Relaxed structures from a DFT study of CH2CHCH2O adsorbed on Ru(0001)

They can include metastable forms and reference structures, such as a clean host or a free molecule. Learned potentials proposed many of the starting structures, and made any amorphous part.

A slab (C3H5ORu64), relaxed in rev-vdW-DF2 with the first 32 atoms held:
73
Lattice="10.8425 0 0 -5.4212 9.3898 0 0 0 22.5" pbc="T T F"
Ru 0 1.565 6
Ru 2.711 1.565 6
Ru 5.421 1.565 6
Ru 8.132 1.565 6
Ru -1.355 3.912 6
Ru 1.355 3.912 6
Ru 4.066 3.912 6
Ru 6.777 3.912 6
Ru -2.711 6.26 6
Ru 0 6.26 6
Ru 2.711 6.26 6
Ru 5.421 6.26 6
Ru -4.066 8.607 6
Ru -1.355 8.607 6
Ru 1.355 8.607 6
Ru 4.066 8.607 6
Ru 1.355 0.783 8.138
Ru 4.066 0.783 8.138
Ru 6.777 0.783 8.138
Ru 9.487 0.783 8.138
Ru 0 3.13 8.138
Ru 2.711 3.13 8.138
Ru 5.421 3.13 8.138
Ru 8.132 3.13 8.138
Ru -1.355 5.477 8.138
Ru 1.355 5.477 8.138
Ru 4.066 5.477 8.138
Ru 6.777 5.477 8.138
Ru -2.711 7.825 8.138
Ru 0 7.825 8.138
Ru 2.711 7.825 8.138
Ru 5.421 7.825 8.138
Ru 6.774 3.917 10.229
Ru 0.014 1.563 10.274
Ru 2.717 1.561 10.267
Ru 5.431 1.568 10.27
Ru 8.146 1.56 10.266
Ru -1.355 3.901 10.256
Ru 1.366 3.897 10.272
Ru 4.074 3.906 10.277
Ru -2.703 6.263 10.28
Ru 0.005 6.263 10.262
Ru 2.724 6.256 10.286
Ru 5.43 6.261 10.272
Ru -4.053 8.607 10.271
Ru -1.345 8.602 10.27
Ru 1.365 8.603 10.271
Ru 4.081 8.6 10.276
Ru 6.777 0.738 12.32
Ru 1.367 0.783 12.332
Ru 4.07 0.777 12.332
Ru 9.499 0.756 12.327
Ru 2.742 3.116 12.329
Ru -1.296 5.472 12.343
Ru 1.394 5.489 12.316
Ru 4.066 5.488 12.329
Ru -2.696 7.842 12.33
Ru 0.009 7.848 12.328
Ru 2.732 7.84 12.331
Ru 5.435 7.819 12.331
Ru 5.41 3.125 12.353
Ru 8.131 3.085 12.384
Ru -0.004 3.167 12.366
Ru 6.779 5.501 12.358
O -0.5 4.46 14.005
C 7.008 3.911 14.086
H 6.963 5.023 14.335
H 6.056 3.422 14.425
C 8.236 3.238 14.511
H 8.088 2.267 14.996
C -1.407 4.009 15.032
H -1.728 4.91 15.588
H -0.825 3.366 15.711

A slab (C3H5ORu64), relaxed in rev-vdW-DF2 with the first 32 atoms held:
73
Lattice="10.8425 0 0 -5.4212 9.3898 0 0 0 22.5" pbc="T T F"
Ru 0 1.565 6
Ru 2.711 1.565 6
Ru 5.421 1.565 6
Ru 8.132 1.565 6
Ru -1.355 3.912 6
Ru 1.355 3.912 6
Ru 4.066 3.912 6
Ru 6.777 3.912 6
Ru -2.711 6.26 6
Ru 0 6.26 6
Ru 2.711 6.26 6
Ru 5.421 6.26 6
Ru -4.066 8.607 6
Ru -1.355 8.607 6
Ru 1.355 8.607 6
Ru 4.066 8.607 6
Ru 1.355 0.783 8.138
Ru 4.066 0.783 8.138
Ru 6.777 0.783 8.138
Ru 9.487 0.783 8.138
Ru 0 3.13 8.138
Ru 2.711 3.13 8.138
Ru 5.421 3.13 8.138
Ru 8.132 3.13 8.138
Ru -1.355 5.477 8.138
Ru 1.355 5.477 8.138
Ru 4.066 5.477 8.138
Ru 6.777 5.477 8.138
Ru -2.711 7.825 8.138
Ru 0 7.825 8.138
Ru 2.711 7.825 8.138
Ru 5.421 7.825 8.138
Ru 1.354 3.91 10.228
Ru 0.009 1.566 10.272
Ru 2.72 1.561 10.265
Ru 5.432 1.561 10.269
Ru 8.14 1.558 10.268
Ru -1.348 3.904 10.276
Ru 4.063 3.91 10.281
Ru 6.785 3.905 10.274
Ru -2.699 6.25 10.275
Ru 0.003 6.263 10.268
Ru 2.723 6.252 10.274
Ru 5.432 6.257 10.261
Ru -4.06 8.604 10.274
Ru -1.34 8.602 10.273
Ru 1.369 8.603 10.271
Ru 4.076 8.601 10.269
Ru 1.362 0.743 12.325
Ru 4.076 0.759 12.323
Ru 6.787 0.78 12.335
Ru 9.489 0.779 12.332
Ru 5.457 3.11 12.327
Ru 8.144 3.119 12.332
Ru -1.373 5.484 12.328
Ru 1.343 5.498 12.34
Ru 6.805 5.476 12.321
Ru -2.699 7.827 12.326
Ru 0.006 7.821 12.326
Ru 5.442 7.842 12.325
Ru 2.709 7.851 12.326
Ru -0.006 3.116 12.355
Ru 2.72 3.098 12.399
Ru 4.101 5.477 12.379
C 1.555 3.918 14.094
H 1.482 5.037 14.308
O 4.022 5.438 14.347
H 0.621 3.406 14.444
C 2.809 3.322 14.526
H 4.904 3.628 14.883
C 3.949 4.205 15.004
H 2.743 2.363 15.054
H 3.837 4.407 16.092

A slab (C3H5ORu64), relaxed in rev-vdW-DF2 with the first 32 atoms held:
73
Lattice="10.8425 0 0 -5.4212 9.3898 0 0 0 22.5" pbc="T T F"
Ru 0 1.565 6
Ru 2.711 1.565 6
Ru 5.421 1.565 6
Ru 8.132 1.565 6
Ru -1.355 3.912 6
Ru 1.355 3.912 6
Ru 4.066 3.912 6
Ru 6.777 3.912 6
Ru -2.711 6.26 6
Ru 0 6.26 6
Ru 2.711 6.26 6
Ru 5.421 6.26 6
Ru -4.066 8.607 6
Ru -1.355 8.607 6
Ru 1.355 8.607 6
Ru 4.066 8.607 6
Ru 1.355 0.783 8.138
Ru 4.066 0.783 8.138
Ru 6.777 0.783 8.138
Ru 9.487 0.783 8.138
Ru 0 3.13 8.138
Ru 2.711 3.13 8.138
Ru 5.421 3.13 8.138
Ru 8.132 3.13 8.138
Ru -1.355 5.477 8.138
Ru 1.355 5.477 8.138
Ru 4.066 5.477 8.138
Ru 6.777 5.477 8.138
Ru -2.711 7.825 8.138
Ru 0 7.825 8.138
Ru 2.711 7.825 8.138
Ru 5.421 7.825 8.138
Ru 5.428 1.546 10.248
Ru 5.426 6.247 10.247
Ru 0.01 1.562 10.266
Ru 2.714 1.561 10.268
Ru 8.131 1.563 10.266
Ru -1.349 3.904 10.281
Ru 1.358 3.911 10.277
Ru 4.062 3.911 10.264
Ru 6.791 3.909 10.264
Ru -2.703 6.253 10.277
Ru 0.008 6.253 10.279
Ru 2.707 6.253 10.264
Ru -4.056 8.6 10.273
Ru -1.353 8.598 10.278
Ru 1.367 8.602 10.271
Ru 4.076 8.599 10.272
Ru 6.81 0.743 12.32
Ru 1.33 0.772 12.329
Ru 4.058 0.753 12.348
Ru 9.483 0.795 12.327
Ru 0.006 3.122 12.335
Ru 8.157 3.122 12.332
Ru -1.352 5.472 12.334
Ru 1.349 5.485 12.331
Ru 4.108 5.5 12.349
Ru -2.695 7.832 12.33
Ru 0.011 7.812 12.33
Ru 2.7 7.831 12.324
Ru 5.433 7.854 12.319
Ru 2.691 3.117 12.361
Ru 5.428 3.087 12.372
Ru 6.735 5.467 12.368
O 5.386 5.624 14.022
C 4.178 2.481 14.108
H 4.126 1.405 14.426
H 3.21 3.002 14.382
C 5.394 3.186 14.509
H 6.168 2.559 14.966
C 5.348 4.606 15.04
H 4.423 4.78 15.623
H 6.214 4.779 15.699

A slab (C3H5ORu64), relaxed in rev-vdW-DF2 with the first 32 atoms held:
73
Lattice="10.8425 0 0 -5.4212 9.3898 0 0 0 22.5" pbc="T T F"
Ru 0 1.565 6
Ru 2.711 1.565 6
Ru 5.421 1.565 6
Ru 8.132 1.565 6
Ru -1.355 3.912 6
Ru 1.355 3.912 6
Ru 4.066 3.912 6
Ru 6.777 3.912 6
Ru -2.711 6.26 6
Ru 0 6.26 6
Ru 2.711 6.26 6
Ru 5.421 6.26 6
Ru -4.066 8.607 6
Ru -1.355 8.607 6
Ru 1.355 8.607 6
Ru 4.066 8.607 6
Ru 1.355 0.783 8.138
Ru 4.066 0.783 8.138
Ru 6.777 0.783 8.138
Ru 9.487 0.783 8.138
Ru 0 3.13 8.138
Ru 2.711 3.13 8.138
Ru 5.421 3.13 8.138
Ru 8.132 3.13 8.138
Ru -1.355 5.477 8.138
Ru 1.355 5.477 8.138
Ru 4.066 5.477 8.138
Ru 6.777 5.477 8.138
Ru -2.711 7.825 8.138
Ru 0 7.825 8.138
Ru 2.711 7.825 8.138
Ru 5.421 7.825 8.138
Ru 0.016 6.265 10.23
Ru 0.006 1.561 10.271
Ru 2.716 1.56 10.268
Ru 5.423 1.565 10.273
Ru 8.133 1.559 10.276
Ru -1.358 3.907 10.265
Ru 1.358 3.917 10.271
Ru 4.073 3.908 10.267
Ru 6.773 3.91 10.273
Ru -2.7 6.247 10.252
Ru 5.425 6.243 10.272
Ru 2.716 6.254 10.278
Ru -4.057 8.611 10.261
Ru -1.349 8.611 10.282
Ru 1.36 8.608 10.271
Ru 4.066 8.603 10.286
Ru 1.358 0.808 12.328
Ru 4.058 0.798 12.331
Ru 6.773 0.775 12.331
Ru 9.476 0.797 12.332
Ru 0.004 3.085 12.321
Ru 2.707 3.125 12.331
Ru 5.416 3.13 12.335
Ru 8.125 3.103 12.327
Ru 4.04 5.462 12.331
Ru -2.762 7.812 12.339
Ru 2.722 7.836 12.331
Ru 5.392 7.833 12.317
Ru -1.35 5.435 12.382
Ru 1.373 5.471 12.354
Ru 6.793 5.515 12.367
Ru 0.006 7.852 12.358
O -3.556 6.806 14.009
C -0.222 6.258 14.081
H -0.177 7.371 14.332
H 0.73 5.768 14.418
C -1.45 5.588 14.511
H -1.301 4.614 14.991
C -2.647 6.359 15.035
H -2.327 7.261 15.589
H -3.226 5.715 15.717

A slab (C3H5ORu64), relaxed in rev-vdW-DF2 with the first 32 atoms held:
73
Lattice="10.8425 0 0 -5.4212 9.3898 0 0 0 22.5" pbc="T T F"
Ru 0 1.565 6
Ru 2.711 1.565 6
Ru 5.421 1.565 6
Ru 8.132 1.565 6
Ru -1.355 3.912 6
Ru 1.355 3.912 6
Ru 4.066 3.912 6
Ru 6.777 3.912 6
Ru -2.711 6.26 6
Ru 0 6.26 6
Ru 2.711 6.26 6
Ru 5.421 6.26 6
Ru -4.066 8.607 6
Ru -1.355 8.607 6
Ru 1.355 8.607 6
Ru 4.066 8.607 6
Ru 1.355 0.783 8.138
Ru 4.066 0.783 8.138
Ru 6.777 0.783 8.138
Ru 9.487 0.783 8.138
Ru 0 3.13 8.138
Ru 2.711 3.13 8.138
Ru 5.421 3.13 8.138
Ru 8.132 3.13 8.138
Ru -1.355 5.477 8.138
Ru 1.355 5.477 8.138
Ru 4.066 5.477 8.138
Ru 6.777 5.477 8.138
Ru -2.711 7.825 8.138
Ru 0 7.825 8.138
Ru 2.711 7.825 8.138
Ru 5.421 7.825 8.138
Ru -1.348 8.595 10.246
Ru -0.001 1.562 10.27
Ru 2.716 1.567 10.274
Ru 5.427 1.559 10.262
Ru 8.138 1.557 10.279
Ru -1.349 3.906 10.279
Ru 1.362 3.911 10.261
Ru 4.064 3.904 10.265
Ru 6.782 3.911 10.278
Ru -2.705 6.251 10.275
Ru 0.01 6.256 10.274
Ru 2.719 6.255 10.262
Ru 5.425 6.255 10.274
Ru -4.065 8.601 10.27
Ru 1.352 8.606 10.264
Ru 4.072 8.604 10.266
Ru 1.329 0.753 12.345
Ru 6.791 0.777 12.329
Ru 9.482 0.776 12.332
Ru -0.024 3.141 12.324
Ru 5.455 3.137 12.323
Ru 8.134 3.124 12.338
Ru -1.347 5.467 12.329
Ru 1.341 5.5 12.322
Ru 4.084 5.496 12.323
Ru 6.78 5.478 12.33
Ru -2.71 7.802 12.343
Ru 0.031 7.806 12.323
Ru 2.709 7.827 12.33
Ru 5.391 7.804 12.33
Ru 4.066 0.772 12.4
Ru 2.719 3.143 12.373
C 2.791 0.157 14.123
H 1.783 0.638 14.339
O 2.678 3.067 14.341
C 3.924 0.971 14.529
H -2.631 8.486 14.474
H 4.668 2.945 14.937
H 4.744 0.453 15.04
C 3.7 2.391 15.019
H 3.433 2.375 16.099
